Relaxed structures: I4/mmm In(001) on Pnma FeB(110)

7 cells of In(001) on 3 of FeB(110), with [120] along [1-11]; the film is strained by +3.3% and −4.2% in the plane and +1.5% along its normal. The learned potential PET-MAD placed the film on the substrate, for up to three pairs of terminations. DFT then relaxed up to 6 Å on each side of the interface, with the rest of the substrate held and the rest of the film rigid, and the same atoms of each slab alone.

The interface (B54Fe54In35), relaxed in r2SCAN+rVV10:
143
Lattice="4.0674 6.2049 0 -8.1348 6.2049 0 0 0 35.84" pbc="T T F"
Fe 0.484 1.247 6.783
Fe -3.584 7.452 6.783
Fe 0.484 7.452 6.783
B -5.635 6.759 7.152
B -1.568 6.759 7.152
B 2.499 6.759 7.152
B -3.602 3.312 7.335
B 0.466 3.312 7.335
B -3.602 9.517 7.335
Fe -1.55 2.619 7.704
Fe -5.617 8.824 7.704
Fe -1.55 8.824 7.704
Fe -6.585 5.035 8.07
Fe -2.518 5.035 8.07
Fe 1.55 5.035 8.07
B -4.533 4.342 8.438
B -0.466 4.342 8.438
B -4.533 10.547 8.438
B -6.567 7.099 8.622
B -2.5 7.099 8.622
B 1.568 7.099 8.622
Fe -4.551 6.407 8.991
Fe -0.484 6.407 8.991
Fe 3.583 6.407 8.991
Fe 0.484 2.617 9.357
Fe -3.583 8.822 9.357
Fe 0.484 8.822 9.357
B -1.568 1.925 9.725
B -5.635 8.129 9.725
B -1.568 8.129 9.725
B -3.602 4.682 9.909
B 0.466 4.682 9.909
B -3.602 10.887 9.909
Fe -1.55 3.989 10.278
Fe 2.518 3.989 10.278
Fe -1.55 10.194 10.278
Fe -6.585 6.405 10.643
Fe -2.518 6.405 10.643
Fe 1.55 6.405 10.643
B -4.533 5.712 11.012
B -0.466 5.712 11.012
B 3.602 5.712 11.012
B -2.5 2.265 11.196
B -6.567 8.47 11.196
B -2.5 8.47 11.196
Fe -0.484 1.572 11.565
Fe -4.551 7.777 11.565
Fe -0.484 7.777 11.565
Fe -3.583 3.987 11.93
Fe 0.484 3.987 11.93
Fe -3.584 10.192 11.93
B -1.568 3.295 12.299
B -5.635 9.5 12.299
B -1.568 9.5 12.299
B -7.669 6.052 12.483
B -3.602 6.052 12.483
B 0.466 6.052 12.483
Fe -5.617 5.359 12.852
Fe -1.55 5.359 12.852
Fe 2.518 5.359 12.852
Fe -6.606 7.784 13.207
Fe -2.536 7.783 13.207
Fe 1.531 7.78 13.21
B -0.477 0.882 13.584
B -4.54 7.087 13.581
B -0.476 7.087 13.582
B -2.508 3.643 13.764
B 1.57 3.65 13.766
B -2.505 9.848 13.771
Fe -0.492 2.947 14.143
Fe -4.558 9.15 14.147
Fe -0.498 9.15 14.152
Fe -3.575 5.364 14.505
Fe 0.496 5.366 14.498
Fe -3.579 11.571 14.498
B -5.641 4.67 14.883
B -1.58 4.667 14.875
B 2.491 4.672 14.895
B 0.464 1.228 15.057
B -3.598 7.424 15.055
B 0.46 7.426 15.058
Fe -5.621 6.751 15.38
Fe -1.562 6.751 15.38
Fe 2.511 6.753 15.398
Fe -2.53 2.936 15.783
Fe 1.529 2.956 15.78
Fe -2.529 9.143 15.809
B -0.467 2.264 16.19
B -4.532 8.463 16.173
B -0.464 8.454 16.195
B -6.556 5.024 16.383
B -2.48 4.994 16.399
B 1.584 5 16.429
Fe -0.459 4.323 16.598
Fe -4.541 4.312 16.653
Fe -4.528 10.53 16.662
Fe -7.647 6.699 17.017
Fe -3.542 6.676 17.041
Fe 0.498 6.682 17.026
B -1.491 6.011 17.416
B -5.583 6.08 17.395
B 2.542 6.034 17.463
B 0.512 2.579 17.65
B 0.492 8.74 17.635
B -3.631 8.738 17.667
Fe -5.651 8.048 17.798
Fe -1.541 1.856 17.898
Fe -1.59 8.022 17.902
In -2.407 10.525 18.918
In -3.29 4.486 19.07
In 2.646 4.167 19.246
In -0.385 4.308 19.313
In 0.616 7.298 19.715
In 0.647 1.127 19.76
In -3.951 7.354 19.756
In -1.726 8.581 21.248
In -3.824 10.884 21.809
In -1.491 1.314 21.991
In 1.229 3.392 21.99
In -3.399 4.064 22.064
In -0.714 5.806 22.115
In -5.309 6.699 22.265
In 0.537 0.936 24.473
In -1.206 3.596 24.473
In -5.854 4.482 24.473
In 1.699 5.369 24.473
In -2.949 6.255 24.473
In -0.044 8.028 24.473
In -4.692 8.914 24.473
In -1.787 1.373 26.832
In 1.118 3.146 26.832
In -3.53 4.032 26.832
In -0.625 5.805 26.832
In -5.273 6.692 26.832
In -2.368 8.465 26.832
In -4.111 11.124 26.832
In 0.537 0.934 29.211
In -1.206 3.594 29.211
In -5.854 4.48 29.211
In 1.699 5.367 29.211
In -2.949 6.253 29.211
In -0.044 8.026 29.211
In -4.692 8.912 29.211

The strained slab of I4/mmm In(001) alone (In35), relaxed in r2SCAN+rVV10:
35
Lattice="4.0674 6.2049 0 -8.1348 6.2049 0 0 0 23.04" pbc="T T F"
In 0.518 0.965 6.781
In -1.225 3.624 6.781
In -5.873 4.51 6.781
In 1.681 5.397 6.781
In -2.968 6.283 6.781
In -0.063 8.056 6.781
In -4.711 8.942 6.781
In -1.806 1.405 9.161
In 1.1 3.178 9.161
In -3.549 4.064 9.161
In -0.644 5.837 9.161
In -5.292 6.724 9.161
In -2.387 8.497 9.161
In -4.13 11.156 9.161
In 0.52 0.964 11.52
In -1.223 3.623 11.52
In -5.872 4.509 11.52
In 1.682 5.396 11.52
In -2.966 6.282 11.52
In -0.061 8.055 11.52
In -4.71 8.941 11.52
In -1.804 1.401 13.879
In 1.101 3.173 13.879
In -3.547 4.06 13.879
In -0.642 5.832 13.879
In -5.291 6.719 13.879
In -2.385 8.492 13.879
In -4.128 11.151 13.879
In 0.52 0.962 16.259
In -1.223 3.621 16.259
In -5.872 4.507 16.259
In 1.682 5.394 16.259
In -2.966 6.28 16.259
In -0.061 8.053 16.259
In -4.71 8.939 16.259

The interface (B54Fe54In35), relaxed in r2SCAN+rVV10:
143
Lattice="4.0674 6.2049 0 -8.1348 6.2049 0 0 0 35.84" pbc="T T F"
B -3.602 3.312 6.63
B 0.466 3.312 6.63
B -3.602 9.517 6.63
Fe -1.55 2.619 6.999
Fe -5.617 8.824 6.999
Fe -1.55 8.824 6.999
Fe -6.585 5.035 7.364
Fe -2.518 5.035 7.364
Fe 1.55 5.035 7.364
B -4.533 4.342 7.733
B -0.466 4.342 7.733
B -4.533 10.547 7.733
B -6.567 7.099 7.917
B -2.5 7.099 7.917
B 1.568 7.099 7.917
Fe -4.551 6.407 8.286
Fe -0.484 6.407 8.286
Fe 3.583 6.407 8.286
Fe 0.484 2.617 8.651
Fe -3.583 8.822 8.651
Fe 0.484 8.822 8.651
B -1.568 1.925 9.02
B -5.635 8.129 9.02
B -1.568 8.129 9.02
B -3.602 4.682 9.204
B 0.466 4.682 9.204
B -3.602 10.887 9.204
Fe -1.55 3.989 9.573
Fe 2.518 3.989 9.573
Fe -1.55 10.194 9.573
Fe -6.585 6.405 9.938
Fe -2.518 6.405 9.938
Fe 1.55 6.405 9.938
B -4.533 5.712 10.307
B -0.466 5.712 10.307
B 3.602 5.712 10.307
B -2.5 2.265 10.491
B -6.567 8.47 10.491
B -2.5 8.47 10.491
Fe -0.484 1.572 10.859
Fe -4.551 7.777 10.859
Fe -0.484 7.777 10.859
Fe -3.583 3.987 11.225
Fe 0.484 3.987 11.225
Fe -3.584 10.192 11.225
B -1.568 3.295 11.594
B -5.635 9.5 11.594
B -1.568 9.5 11.594
B -7.669 6.052 11.778
B -3.602 6.052 11.778
B 0.466 6.052 11.778
Fe -5.617 5.359 12.146
Fe -1.55 5.359 12.146
Fe 2.518 5.359 12.146
Fe -6.585 7.775 12.512
Fe -2.518 7.775 12.512
Fe 1.55 7.775 12.512
B -0.466 0.877 12.881
B -4.533 7.082 12.881
B -0.466 7.082 12.881
B -2.505 3.637 13.069
B 1.56 3.64 13.066
B -2.504 9.84 13.065
Fe -0.492 2.942 13.439
Fe -4.559 9.149 13.437
Fe -0.49 9.146 13.441
Fe -3.582 5.365 13.793
Fe 0.483 5.365 13.801
Fe -3.586 11.564 13.789
B -5.651 4.668 14.167
B -1.585 4.668 14.178
B 2.48 4.671 14.173
B 0.482 1.219 14.347
B -3.584 7.423 14.351
B 0.475 7.427 14.352
Fe -5.612 6.737 14.695
Fe -1.544 6.734 14.711
Fe 2.525 6.735 14.705
Fe -2.525 2.937 15.102
Fe 1.542 2.941 15.087
Fe -2.519 9.139 15.093
B -0.435 2.251 15.46
B -4.505 8.455 15.457
B -0.435 8.458 15.478
B -2.508 5.006 15.689
B 1.56 5.009 15.692
B -2.511 11.208 15.665
Fe -4.535 4.333 15.965
Fe -0.477 4.33 15.979
Fe -4.546 10.53 15.957
Fe -7.633 6.726 16.322
Fe -3.579 6.718 16.331
Fe 0.511 6.733 16.33
B -5.651 6.055 16.71
B -1.6 6.062 16.747
B 2.491 6.058 16.759
B 0.511 2.529 17.052
Fe -5.593 8.104 17.144
B -3.566 8.726 17.06
B 0.494 8.736 17.099
Fe -1.53 1.902 17.152
Fe -1.537 8.092 17.187
Fe 1.558 4.257 17.633
Fe -2.514 10.454 17.585
Fe -2.509 4.258 17.672
B -4.614 3.623 17.927
B -0.5 3.598 17.946
B -4.588 9.793 17.934
In -0.401 6.043 18.838
In -4.303 12.042 18.855
In -4.953 6.047 18.972
In -1.581 2.275 19.795
In -6.086 8.766 19.774
In -2.152 8.978 19.782
In -2.783 4.903 20.407
In 1.582 5.569 20.913
In 0.49 0.786 21.727
In -5.394 4.9 22.138
In 0.47 8.347 22.113
In -4.49 9.731 22.135
In -2.564 7.205 22.166
In -0.553 3.949 22.328
In -1.265 1.851 24.538
In 1.641 3.623 24.538
In -3.008 4.51 24.538
In -0.103 6.283 24.538
In -4.751 7.169 24.538
In -1.846 8.942 24.538
In -3.589 11.601 24.538
In -0.684 4.06 26.897
In -5.332 4.947 26.897
In 2.222 5.833 26.897
In -2.427 6.719 26.897
In -7.075 7.606 26.897
In 0.478 8.492 26.897
In -4.17 9.379 26.897
In -1.265 1.849 29.277
In 1.641 3.621 29.277
In -3.008 4.508 29.277
In -0.103 6.281 29.277
In -4.751 7.167 29.277
In -1.846 8.94 29.277
In -3.589 11.599 29.277
